Relaxed point defects in Ba2SrB18 (P4/mmm)

Each is one defect in a periodic cell, named by the atoms that it adds and removes. Nearby atoms may have rearranged, and its site needn't be the most stable one. Unless it was free, the lattice is the bulk crystal's, which may come from another functional.

One interstitial Cl atom (B90Ba10ClSr5), relaxed in r2SCAN with the lattice free:
106
Lattice="8.6397 -4.2504 0 4.3243 8.5099 -0.0001 0 0 12.7414" pbc="T T T"
B 10.804 2.121 0.84
B 6.041 -2.142 0.86
B 2.603 2.124 0.86
B 6.514 2.122 0.872
B 6.455 6.37 0.872
Cl 8.642 -2.134 1.087
B 7.195 -2.163 2.029
B 1.45 2.145 2.029
B 2.174 -0.866 2.102
B 6.196 -0.862 2.104
B 2.449 0.844 2.104
B 6.471 0.848 2.102
B 10.905 0.873 2.086
B 9.548 2.043 2.08
B 7.803 2.064 2.1
B 2.482 3.416 2.096
B 6.538 3.371 2.125
B 10.704 3.368 2.086
B 6.431 5.121 2.125
B 10.487 5.076 2.096
B 3.421 6.448 2.08
B 5.166 6.428 2.1
B 4.958 -2.142 2.191
B 3.687 2.124 2.191
B 5.338 2.132 2.182
B 7.631 6.36 2.182
B 10.804 2.121 3.347
B 6.29 -2.145 3.41
B 2.355 2.127 3.41
B 6.577 2.097 3.382
B 6.393 6.395 3.382
Ba 8.66 -0.021 4.232
Ba 12.949 4.262 4.232
Ba 4.322 -0.009 4.319
Ba 8.594 4.218 4.284
Ba 4.375 4.274 4.284
B 6.438 -2.14 5.138
B 2.207 2.122 5.138
B 6.512 2.104 5.131
B 10.804 2.121 5.107
B 6.457 6.388 5.131
B 5.209 -2.136 6.408
B 7.746 -2.138 6.358
B 9.538 -2.131 6.358
B 2.154 -0.875 6.389
B 6.483 -0.883 6.389
B 2.162 0.865 6.389
B 6.491 0.857 6.389
B 10.809 0.866 6.37
B 3.436 2.118 6.408
B 5.227 2.114 6.389
B 7.76 2.109 6.392
B 9.539 2.114 6.372
B 2.169 3.376 6.385
B 6.489 3.368 6.384
B 10.8 3.375 6.37
B 6.48 5.124 6.384
B 10.8 5.116 6.385
B 3.43 6.378 6.372
B 5.209 6.383 6.392
B 7.742 6.378 6.389
B 6.502 -2.139 7.646
B 2.142 2.121 7.646
B 6.496 2.114 7.641
B 10.804 2.121 7.623
B 6.473 6.378 7.641
Ba -0.001 0.001 8.511
Ba 4.322 -0.009 8.51
Ba 8.645 -0.019 8.511
Ba 4.325 4.241 8.497
Ba 8.644 4.251 8.497
B 6.496 -2.134 9.409
B 2.148 2.116 9.409
B 6.491 2.118 9.383
B 10.804 2.121 9.368
B 6.478 6.374 9.383
B 5.189 -2.138 10.606
B 2.169 -0.887 10.649
B 6.476 0.869 10.649
B 10.809 0.863 10.633
B 3.456 2.121 10.606
B 5.222 2.125 10.627
B 7.748 2.135 10.63
B 9.541 2.133 10.621
B 6.481 3.38 10.636
B 10.8 3.379 10.633
B 6.488 5.112 10.636
B 3.428 6.359 10.621
B 5.221 6.357 10.63
B 7.747 6.367 10.627
B 7.735 -2.135 10.742
B 9.55 -2.133 10.742
B 6.471 -0.879 10.673
B 2.174 0.861 10.673
B 2.174 3.373 10.667
B 10.795 5.119 10.666
B 6.329 -2.141 11.912
B 2.316 2.123 11.912
B 6.478 2.135 11.89
B 10.804 2.121 11.869
B 6.492 6.357 11.89
Sr 8.65 0.312 12.569
Sr 4.319 8.18 12.569
Sr 4.322 -0.009 12.693
Sr 4.4 4.245 12.729
Sr 8.569 4.247 12.729
